Relaxed structures from a DFT study of Ti on Si's site at the Si core of the Frank partial of vacancy type in SiC (P63mc)

They can include metastable forms and reference structures, such as a clean host or a free molecule. Learned potentials proposed many of the starting structures, and made any amorphous part.

The defect in the perfect supercell (C384Si383Ti), relaxed in r2SCAN:
768
Lattice="15.992 -20.1532 0 15.992 20.1532 0 0 0 12.3107" pbc="T T T"
C 15.992 -18.188 0
Si 17.777 -17.627 0
C 17.777 -15.731 0
Si 15.992 -15.12 0
C 10.66 -13.227 0
C 15.992 -13.229 0
C 21.323 -13.227 0
Si 14.215 -12.596 0
Si 19.546 -12.596 0
C 8.884 -10.702 0
C 14.215 -10.701 0
C 19.546 -10.701 0
Si 10.661 -10.077 0
Si 15.992 -10.078 0
Si 21.323 -10.078 0
C 10.662 -8.189 0
C 15.992 -8.189 0
C 21.322 -8.189 0
Si 7.109 -7.559 0
Si 12.439 -7.558 0
Si 17.769 -7.558 0
Si 23.099 -7.558 0
C 7.11 -5.664 0
C 12.439 -5.664 0
C 17.769 -5.664 0
C 23.099 -5.664 0
Si 5.334 -5.041 0
Si 10.663 -5.04 0
Si 15.992 -5.04 0
Si 21.322 -5.04 0
Si 26.652 -5.04 0
C 5.335 -3.153 0
C 10.664 -3.151 0
C 15.992 -3.151 0
C 21.321 -3.151 0
C 26.651 -3.151 0
Si 3.558 -2.524 0
Si 8.887 -2.52 0
Si 14.216 -2.52 0
Si 19.545 -2.52 0
Si 24.873 -2.52 0
C 30.075 -0.668 0
C 3.56 -0.628 0
C 8.889 -0.625 0
C 14.216 -0.625 0
C 19.544 -0.625 0
C 24.869 -0.625 0
Si 5.338 -0.002 0
Si 10.664 -0.001 0
Si 15.992 -0.001 0
Si 21.32 -0.001 0
Si 26.645 -0.002 0
C 5.334 1.887 0
C 10.664 1.887 0
C 15.992 1.887 0
C 21.321 1.887 0
C 26.65 1.887 0
Si 7.111 2.519 0
Si 12.44 2.519 0
Si 17.769 2.519 0
Si 23.098 2.519 0
Si 28.427 2.519 0
C 7.109 4.413 0
C 12.439 4.413 0
C 17.769 4.413 0
C 23.099 4.413 0
C 28.43 4.414 0
Si 5.333 5.038 0
Si 10.662 5.037 0
Si 15.992 5.037 0
Si 21.322 5.037 0
Si 26.652 5.037 0
C 10.662 6.926 0
C 15.992 6.926 0
C 21.322 6.926 0
Si 8.885 7.557 0
Si 14.215 7.557 0
Si 19.546 7.557 0
Si 24.876 7.557 0
C 8.884 9.451 0
C 14.215 9.451 0
C 19.546 9.451 0
Si 10.661 10.075 0
Si 15.992 10.075 0
Si 21.323 10.074 0
C 10.661 11.963 0
C 15.992 11.964 0
C 21.324 11.962 0
Si 12.437 12.594 0
Si 17.768 12.595 0
C 12.436 14.488 0
C 17.768 14.492 0
Si 15.992 15.121 0
C 15.991 17.028 0
Si 14.186 17.62 0
Ti 15.99 20.095 -0.001
Si 15.099 -17.627 1.545
C 15.099 -15.731 1.545
Si 13.324 -15.113 1.54
Si 18.661 -15.113 1.54
C 13.325 -13.225 1.539
C 18.659 -13.225 1.54
Si 11.549 -12.595 1.539
Si 16.881 -12.596 1.538
C 11.549 -10.701 1.539
C 16.881 -10.701 1.539
C 22.211 -10.702 1.539
Si 7.996 -10.078 1.539
Si 13.327 -10.078 1.539
Si 18.657 -10.078 1.539
C 7.997 -8.19 1.539
C 13.327 -8.189 1.539
C 18.657 -8.189 1.539
C 23.988 -8.19 1.539
Si 9.774 -7.558 1.539
Si 15.104 -7.558 1.539
Si 20.434 -7.558 1.539
Si 25.764 -7.559 1.539
C 9.775 -5.664 1.539
C 15.104 -5.663 1.539
C 20.434 -5.664 1.539
C 25.764 -5.664 1.539
Si 7.998 -5.04 1.539
Si 13.328 -5.04 1.539
Si 18.657 -5.04 1.539
Si 23.987 -5.04 1.539
C 2.675 -3.16 1.54
C 7.999 -3.152 1.539
C 13.328 -3.151 1.539
C 18.657 -3.151 1.539
C 23.986 -3.151 1.539
C 29.311 -3.161 1.545
Si 6.223 -2.521 1.539
Si 11.552 -2.52 1.539
Si 16.88 -2.52 1.539
Si 22.209 -2.52 1.539
Si 27.535 -2.52 1.542
C 6.226 -0.625 1.539
C 11.552 -0.625 1.539
C 16.88 -0.625 1.539
C 22.207 -0.625 1.539
Si 8.001 -0.001 1.539
Si 13.328 -0.001 1.539
Si 18.656 -0.001 1.539
Si 23.983 -0.001 1.54
C 2.671 1.888 1.54
C 7.999 1.888 1.539
C 13.328 1.887 1.539
C 18.657 1.887 1.539
C 23.985 1.887 1.539
C 29.313 1.888 1.541
Si 4.447 2.52 1.54
Si 9.775 2.519 1.539
Si 15.104 2.519 1.539
Si 20.433 2.519 1.539
Si 25.762 2.519 1.539
C 4.445 4.414 1.54
C 9.774 4.413 1.539
C 15.104 4.413 1.539
C 20.434 4.413 1.539
C 25.764 4.413 1.539
Si 7.998 5.037 1.539
Si 13.327 5.037 1.539
Si 18.657 5.037 1.539
Si 23.987 5.037 1.539
C 7.997 6.926 1.539
C 13.327 6.926 1.539
C 18.657 6.926 1.539
C 23.988 6.926 1.539
Si 6.22 7.557 1.539
Si 11.55 7.557 1.539
Si 16.881 7.557 1.539
Si 22.211 7.557 1.539
C 11.55 9.451 1.539
C 16.881 9.451 1.539
C 22.211 9.451 1.539
Si 7.996 10.075 1.539
Si 13.327 10.075 1.539
Si 18.657 10.075 1.539
C 13.327 11.964 1.539
C 18.658 11.964 1.538
Si 15.104 12.595 1.538
Si 20.436 12.593 1.539
C 15.103 14.492 1.538
C 20.438 14.486 1.539
Si 13.323 15.108 1.542
Si 18.662 15.108 1.54
C 0.954 -0.667 1.647
C 27.518 -0.625 1.551
Si 2.691 -0.002 1.553
Si 29.291 -0.002 1.551
Si 16.895 17.62 1.562
C 15.991 -18.265 3.081
Si 17.77 -17.634 3.078
C 17.769 -15.739 3.077
Si 15.991 -15.112 3.08
C 10.66 -13.227 3.078
C 15.993 -13.225 3.079
C 21.324 -13.227 3.078
Si 14.215 -12.595 3.078
Si 19.547 -12.595 3.078
C 8.884 -10.702 3.078
C 14.215 -10.701 3.078
C 19.546 -10.701 3.078
Si 10.661 -10.078 3.078
Si 15.992 -10.078 3.078
Si 21.323 -10.078 3.078
C 10.662 -8.189 3.078
C 15.992 -8.189 3.078
C 21.322 -8.189 3.078
Si 7.109 -7.559 3.078
Si 12.439 -7.558 3.078
Si 17.769 -7.558 3.078
Si 23.099 -7.559 3.078
C 7.11 -5.664 3.078
C 12.439 -5.664 3.078
C 17.769 -5.663 3.078
C 23.098 -5.664 3.078
Si 5.333 -5.041 3.078
Si 10.663 -5.04 3.078
Si 15.992 -5.04 3.078
Si 21.322 -5.04 3.078
Si 26.651 -5.041 3.079
C 5.336 -3.153 3.079
C 10.664 -3.151 3.078
C 15.992 -3.151 3.078
C 21.321 -3.151 3.078
C 26.648 -3.153 3.08
Si 3.561 -2.52 3.08
Si 8.887 -2.52 3.078
Si 14.216 -2.52 3.078
Si 19.544 -2.52 3.078
Si 24.872 -2.52 3.079
C 3.578 -0.625 3.088
C 8.889 -0.625 3.078
C 14.216 -0.625 3.078
C 19.544 -0.625 3.078
C 24.866 -0.626 3.081
C 30.204 -0.628 3.079
Si 0.001 -0.002 3.101
Si 5.346 0 3.083
Si 10.665 -0.001 3.078
Si 15.992 -0.001 3.078
Si 21.32 -0.001 3.078
Si 26.639 0 3.085
C 5.336 1.888 3.079
C 10.664 1.887 3.078
C 15.992 1.887 3.078
C 21.321 1.888 3.078
C 26.648 1.888 3.08
Si 7.112 2.519 3.078
Si 12.44 2.519 3.078
Si 17.769 2.519 3.078
Si 23.097 2.519 3.078
Si 28.425 2.52 3.079
C 7.11 4.414 3.078
C 12.439 4.413 3.078
C 17.769 4.413 3.078
C 23.098 4.414 3.078
C 28.427 4.415 3.079
Si 5.333 5.037 3.078
Si 10.662 5.037 3.078
Si 15.992 5.037 3.078
Si 21.322 5.037 3.078
Si 26.651 5.038 3.078
C 10.662 6.926 3.078
C 15.992 6.926 3.078
C 21.322 6.926 3.078
Si 8.885 7.557 3.078
Si 14.215 7.556 3.078
Si 19.546 7.557 3.078
Si 24.876 7.557 3.078
C 8.884 9.451 3.078
C 14.215 9.451 3.078
C 19.546 9.452 3.078
Si 10.661 10.074 3.078
Si 15.992 10.075 3.078
Si 21.323 10.075 3.078
C 10.66 11.963 3.078
C 15.992 11.964 3.077
C 21.324 11.963 3.078
Si 12.437 12.592 3.079
Si 17.769 12.594 3.078
C 12.435 14.486 3.08
C 17.769 14.488 3.078
Si 15.991 15.108 3.081
C 15.989 16.993 3.084
Si 14.213 17.629 3.079
Si 15.102 -17.632 4.618
C 15.102 -15.738 4.617
Si 13.325 -15.115 4.617
Si 18.658 -15.116 4.616
C 13.326 -13.226 4.617
C 18.658 -13.227 4.617
Si 11.549 -12.596 4.617
Si 16.881 -12.595 4.617
C 11.55 -10.701 4.617
C 16.881 -10.701 4.617
C 22.211 -10.702 4.617
Si 7.996 -10.078 4.617
Si 13.327 -10.078 4.617
Si 18.658 -10.077 4.617
C 7.997 -8.19 4.617
C 13.327 -8.189 4.617
C 18.657 -8.189 4.617
C 23.987 -8.19 4.617
Si 9.774 -7.558 4.617
Si 15.104 -7.558 4.617
Si 20.434 -7.558 4.617
Si 25.764 -7.559 4.617
C 9.775 -5.664 4.617
C 15.104 -5.663 4.617
C 20.433 -5.664 4.617
C 25.763 -5.665 4.617
Si 7.998 -5.04 4.617
Si 13.328 -5.04 4.617
Si 18.657 -5.04 4.617
Si 23.986 -5.041 4.617
C 2.667 -3.15 4.616
C 8 -3.152 4.617
C 13.328 -3.151 4.616
C 18.657 -3.151 4.616
C 23.985 -3.152 4.617
C 29.316 -3.153 4.617
Si 6.224 -2.52 4.617
Si 11.552 -2.52 4.616
Si 16.88 -2.52 4.616
Si 22.208 -2.52 4.617
Si 27.538 -2.521 4.617
C 0.889 -0.625 4.632
C 6.23 -0.626 4.62
C 11.553 -0.625 4.616
C 16.88 -0.625 4.616
C 22.206 -0.625 4.618
C 27.536 -0.625 4.618
Si 2.67 -0.002 4.619
Si 8.003 -0.001 4.618
Si 13.329 -0.001 4.616
Si 18.656 -0.001 4.616
Si 23.981 -0.001 4.618
Si 29.314 -0.002 4.618
C 2.667 1.887 4.617
C 8 1.888 4.617
C 13.328 1.887 4.616
C 18.656 1.887 4.616
C 23.984 1.888 4.617
C 29.316 1.888 4.617
Si 4.445 2.518 4.617
Si 9.776 2.519 4.617
Si 15.104 2.519 4.617
Si 20.433 2.519 4.616
Si 25.761 2.52 4.618
C 4.443 4.413 4.617
C 9.775 4.413 4.617
C 15.104 4.413 4.617
C 20.433 4.413 4.616
C 25.762 4.414 4.617
Si 7.998 5.037 4.617
Si 13.328 5.037 4.617
Si 18.657 5.037 4.617
Si 23.986 5.038 4.617
C 7.997 6.926 4.617
C 13.327 6.925 4.616
C 18.657 6.926 4.617
C 23.987 6.926 4.617
Si 6.22 7.557 4.617
Si 11.55 7.556 4.617
Si 16.881 7.557 4.616
Si 22.211 7.557 4.617
C 11.55 9.451 4.617
C 16.881 9.451 4.616
C 22.211 9.451 4.617
Si 7.996 10.075 4.617
Si 13.326 10.074 4.617
Si 18.658 10.075 4.617
C 13.326 11.962 4.617
C 18.658 11.963 4.617
Si 15.103 12.592 4.617
Si 20.435 12.595 4.617
C 15.101 14.486 4.618
C 20.435 14.489 4.617
Si 13.325 15.111 4.617
Si 18.658 15.113 4.617
Si 16.88 17.633 4.62
C 15.99 -18.264 6.155
Si 17.769 -17.635 6.155
C 17.769 -15.74 6.155
Si 15.992 -15.115 6.155
C 10.661 -13.227 6.155
C 15.992 -13.226 6.155
C 21.323 -13.228 6.155
Si 14.215 -12.596 6.155
Si 19.546 -12.596 6.155
C 8.885 -10.702 6.155
C 14.215 -10.701 6.155
C 19.546 -10.702 6.155
Si 10.662 -10.078 6.155
Si 15.992 -10.077 6.155
Si 21.323 -10.078 6.155
C 10.662 -8.189 6.155
C 15.992 -8.189 6.155
C 21.322 -8.19 6.155
Si 7.108 -7.558 6.155
Si 12.439 -7.558 6.155
Si 17.769 -7.558 6.155
Si 23.099 -7.559 6.155
C 7.109 -5.664 6.155
C 12.439 -5.664 6.155
C 17.769 -5.663 6.155
C 23.098 -5.664 6.155
Si 5.332 -5.04 6.155
Si 10.663 -5.04 6.155
Si 15.992 -5.04 6.155
Si 21.321 -5.04 6.155
Si 26.651 -5.041 6.155
C 5.334 -3.151 6.155
C 10.664 -3.151 6.155
C 15.992 -3.151 6.155
C 21.32 -3.152 6.155
C 26.65 -3.152 6.155
Si 3.557 -2.52 6.155
Si 8.889 -2.52 6.155
Si 14.216 -2.52 6.155
Si 19.544 -2.52 6.155
Si 24.873 -2.52 6.155
C 3.56 -0.625 6.155
C 8.892 -0.625 6.155
C 14.216 -0.625 6.155
C 19.543 -0.625 6.155
C 24.872 -0.625 6.155
C 30.204 -0.625 6.155
Si -0.002 0.001 6.155
Si 5.337 -0.002 6.155
Si 10.666 -0.001 6.155
Si 15.992 -0.001 6.155
Si 21.318 -0.001 6.155
Si 26.648 -0.001 6.155
C 5.334 1.887 6.155
C 10.664 1.887 6.155
C 15.992 1.887 6.155
C 21.32 1.888 6.155
C 26.65 1.888 6.155
Si 7.111 2.518 6.155
Si 12.44 2.519 6.155
Si 17.769 2.519 6.155
Si 23.096 2.519 6.155
Si 28.427 2.519 6.155
C 7.109 4.413 6.155
C 12.44 4.413 6.155
C 17.769 4.413 6.155
C 23.098 4.414 6.155
C 28.428 4.414 6.155
Si 5.332 5.037 6.155
Si 10.663 5.037 6.155
Si 15.992 5.037 6.155
Si 21.322 5.037 6.155
Si 26.652 5.038 6.155
C 10.662 6.926 6.155
C 15.992 6.926 6.155
C 21.322 6.926 6.155
Si 8.885 7.557 6.155
Si 14.215 7.556 6.155
Si 19.546 7.557 6.155
Si 24.876 7.557 6.155
C 8.884 9.451 6.155
C 14.215 9.45 6.155
C 19.546 9.451 6.155
Si 10.661 10.074 6.155
Si 15.992 10.074 6.155
Si 21.323 10.075 6.155
C 10.661 11.963 6.155
C 15.992 11.962 6.155
C 21.323 11.964 6.155
Si 12.437 12.593 6.155
Si 17.769 12.594 6.155
C 12.436 14.488 6.155
C 17.769 14.489 6.155
Si 15.991 15.111 6.155
C 15.99 16.999 6.155
Si 14.213 17.632 6.155
Si 15.102 -17.632 7.692
C 15.102 -15.738 7.693
Si 13.325 -15.115 7.694
Si 18.658 -15.116 7.694
C 13.326 -13.227 7.694
C 18.658 -13.227 7.694
Si 11.549 -12.596 7.694
Si 16.881 -12.595 7.694
C 11.55 -10.701 7.694
C 16.881 -10.701 7.694
C 22.211 -10.702 7.694
Si 7.996 -10.078 7.694
Si 13.327 -10.078 7.694
Si 18.658 -10.077 7.694
C 7.997 -8.19 7.694
C 13.327 -8.189 7.694
C 18.657 -8.189 7.694
C 23.987 -8.19 7.694
Si 9.774 -7.558 7.694
Si 15.104 -7.558 7.694
Si 20.434 -7.558 7.694
Si 25.764 -7.559 7.694
C 9.775 -5.664 7.694
C 15.104 -5.663 7.694
C 20.433 -5.664 7.694
C 25.763 -5.665 7.694
Si 7.998 -5.04 7.694
Si 13.328 -5.04 7.694
Si 18.657 -5.04 7.694
Si 23.986 -5.041 7.694
C 2.667 -3.15 7.694
C 8 -3.152 7.694
C 13.328 -3.151 7.694
C 18.657 -3.151 7.694
C 23.985 -3.152 7.693
C 29.316 -3.153 7.693
Si 6.224 -2.52 7.693
Si 11.552 -2.52 7.694
Si 16.88 -2.52 7.694
Si 22.208 -2.52 7.694
Si 27.538 -2.521 7.693
C 0.889 -0.625 7.678
C 6.23 -0.626 7.691
C 11.553 -0.625 7.695
C 16.88 -0.625 7.694
C 22.206 -0.625 7.693
C 27.537 -0.625 7.693
Si 2.67 -0.002 7.692
Si 8.004 -0.001 7.692
Si 13.329 -0.001 7.694
Si 18.656 -0.001 7.694
Si 23.981 -0.001 7.692
Si 29.314 -0.002 7.692
C 2.667 1.887 7.694
C 8 1.888 7.694
C 13.328 1.887 7.694
C 18.656 1.887 7.694
C 23.984 1.888 7.693
C 29.316 1.888 7.694
Si 4.445 2.518 7.694
Si 9.776 2.519 7.694
Si 15.104 2.519 7.694
Si 20.433 2.519 7.694
Si 25.761 2.52 7.693
C 4.443 4.413 7.694
C 9.775 4.413 7.694
C 15.104 4.413 7.694
C 20.433 4.413 7.694
C 25.762 4.414 7.694
Si 7.998 5.037 7.694
Si 13.328 5.037 7.694
Si 18.657 5.037 7.694
Si 23.986 5.038 7.694
C 7.997 6.926 7.694
C 13.327 6.925 7.694
C 18.657 6.926 7.694
C 23.987 6.926 7.694
Si 6.22 7.557 7.694
Si 11.55 7.556 7.694
Si 16.881 7.557 7.694
Si 22.211 7.557 7.694
C 11.55 9.451 7.694
C 16.881 9.451 7.694
C 22.211 9.451 7.694
Si 7.996 10.075 7.694
Si 13.326 10.074 7.694
Si 18.657 10.075 7.694
C 13.326 11.962 7.694
C 18.658 11.963 7.694
Si 15.103 12.592 7.693
Si 20.435 12.595 7.694
C 15.101 14.486 7.693
C 20.435 14.489 7.694
Si 13.325 15.111 7.693
Si 18.658 15.113 7.694
Si 16.88 17.633 7.691
C 15.991 -18.265 9.23
Si 17.77 -17.634 9.232
C 17.769 -15.739 9.233
Si 15.991 -15.112 9.231
C 10.66 -13.227 9.233
C 15.993 -13.225 9.232
C 21.324 -13.227 9.233
Si 14.215 -12.595 9.233
Si 19.547 -12.595 9.232
C 8.884 -10.702 9.233
C 14.215 -10.701 9.233
C 19.546 -10.701 9.233
Si 10.661 -10.078 9.233
Si 15.992 -10.078 9.233
Si 21.323 -10.078 9.233
C 10.662 -8.189 9.233
C 15.992 -8.189 9.233
C 21.322 -8.189 9.233
Si 7.109 -7.559 9.233
Si 12.439 -7.558 9.233
Si 17.769 -7.558 9.233
Si 23.099 -7.559 9.233
C 7.11 -5.664 9.233
C 12.439 -5.664 9.233
C 17.769 -5.663 9.233
C 23.098 -5.664 9.233
Si 5.333 -5.041 9.233
Si 10.663 -5.04 9.233
Si 15.992 -5.04 9.233
Si 21.322 -5.04 9.233
Si 26.651 -5.041 9.232
C 5.336 -3.153 9.232
C 10.664 -3.151 9.233
C 15.992 -3.151 9.233
C 21.321 -3.151 9.233
C 26.648 -3.153 9.231
Si 3.561 -2.52 9.231
Si 8.887 -2.52 9.233
Si 14.216 -2.52 9.233
Si 19.544 -2.52 9.233
Si 24.872 -2.52 9.232
C 3.578 -0.625 9.222
C 8.889 -0.625 9.233
C 14.216 -0.625 9.233
C 19.544 -0.625 9.233
C 24.866 -0.626 9.229
C 30.204 -0.628 9.231
Si 0.001 -0.002 9.21
Si 5.346 0 9.227
Si 10.665 -0.001 9.233
Si 15.992 -0.001 9.233
Si 21.32 -0.001 9.233
Si 26.639 0 9.226
C 5.336 1.888 9.232
C 10.664 1.887 9.233
C 15.992 1.887 9.233
C 21.321 1.888 9.233
C 26.648 1.888 9.231
Si 7.112 2.519 9.232
Si 12.44 2.519 9.233
Si 17.769 2.519 9.233
Si 23.097 2.519 9.233
Si 28.425 2.52 9.231
C 7.11 4.414 9.233
C 12.439 4.413 9.233
C 17.769 4.413 9.233
C 23.098 4.414 9.233
C 28.427 4.415 9.232
Si 5.333 5.037 9.232
Si 10.662 5.037 9.233
Si 15.992 5.037 9.233
Si 21.322 5.037 9.233
Si 26.651 5.038 9.232
C 10.662 6.926 9.233
C 15.992 6.926 9.233
C 21.322 6.926 9.233
Si 8.885 7.557 9.233
Si 14.215 7.556 9.233
Si 19.546 7.557 9.233
Si 24.876 7.557 9.233
C 8.884 9.451 9.233
C 14.215 9.451 9.233
C 19.546 9.451 9.233
Si 10.661 10.074 9.233
Si 15.992 10.075 9.233
Si 21.323 10.075 9.233
C 10.66 11.963 9.233
C 15.992 11.964 9.233
C 21.324 11.963 9.233
Si 12.437 12.592 9.232
Si 17.769 12.594 9.232
C 12.435 14.486 9.231
C 17.769 14.488 9.232
Si 15.991 15.108 9.23
C 15.989 16.992 9.226
Si 14.213 17.629 9.232
C 0.955 -0.668 10.663
Si 16.895 17.62 10.749
Si 15.099 -17.626 10.766
C 15.099 -15.731 10.765
Si 13.324 -15.112 10.77
Si 18.661 -15.113 10.771
C 13.325 -13.225 10.772
C 18.659 -13.225 10.771
Si 11.549 -12.595 10.772
Si 16.881 -12.596 10.772
C 11.549 -10.701 10.772
C 16.881 -10.701 10.772
C 22.211 -10.702 10.772
Si 7.996 -10.078 10.772
Si 13.327 -10.078 10.772
Si 18.657 -10.078 10.772
C 7.997 -8.19 10.772
C 13.327 -8.189 10.772
C 18.657 -8.189 10.772
C 23.988 -8.19 10.772
Si 9.774 -7.558 10.772
Si 15.104 -7.558 10.772
Si 20.434 -7.558 10.772
Si 25.764 -7.559 10.772
C 9.775 -5.664 10.772
C 15.104 -5.663 10.772
C 20.434 -5.664 10.772
C 25.764 -5.664 10.772
Si 7.998 -5.04 10.772
Si 13.328 -5.04 10.772
Si 18.657 -5.04 10.772
Si 23.987 -5.04 10.772
C 2.675 -3.16 10.77
C 7.999 -3.152 10.772
C 13.328 -3.151 10.772
C 18.657 -3.151 10.772
C 23.986 -3.151 10.771
C 29.311 -3.16 10.765
Si 6.223 -2.521 10.771
Si 11.552 -2.52 10.772
Si 16.88 -2.52 10.772
Si 22.209 -2.52 10.772
Si 27.535 -2.52 10.768
C 6.226 -0.625 10.771
C 11.552 -0.625 10.772
C 16.88 -0.625 10.772
C 22.207 -0.625 10.772
C 27.518 -0.625 10.76
Si 2.691 -0.002 10.757
Si 8.001 -0.001 10.772
Si 13.328 -0.001 10.772
Si 18.656 -0.001 10.772
Si 23.983 -0.001 10.771
Si 29.291 -0.002 10.76
C 2.671 1.888 10.77
C 7.999 1.888 10.772
C 13.328 1.887 10.772
C 18.657 1.887 10.772
C 23.985 1.887 10.772
C 29.313 1.888 10.769
Si 4.447 2.52 10.77
Si 9.775 2.519 10.772
Si 15.104 2.519 10.772
Si 20.433 2.519 10.772
Si 25.762 2.519 10.771
C 4.445 4.414 10.771
C 9.774 4.413 10.772
C 15.104 4.413 10.772
C 20.434 4.413 10.772
C 25.764 4.413 10.772
Si 7.998 5.037 10.772
Si 13.327 5.037 10.772
Si 18.657 5.037 10.772
Si 23.987 5.037 10.772
C 7.997 6.926 10.772
C 13.327 6.926 10.772
C 18.657 6.926 10.772
C 23.988 6.926 10.772
Si 6.22 7.557 10.772
Si 11.55 7.557 10.772
Si 16.881 7.557 10.772
Si 22.211 7.557 10.772
C 11.55 9.451 10.772
C 16.881 9.451 10.772
C 22.211 9.451 10.772
Si 7.996 10.075 10.772
Si 13.327 10.075 10.772
Si 18.657 10.075 10.772
C 13.327 11.964 10.772
C 18.658 11.964 10.772
Si 15.104 12.595 10.773
Si 20.436 12.593 10.772
C 15.103 14.491 10.773
C 20.438 14.486 10.772
Si 13.323 15.108 10.769
Si 18.662 15.108 10.771
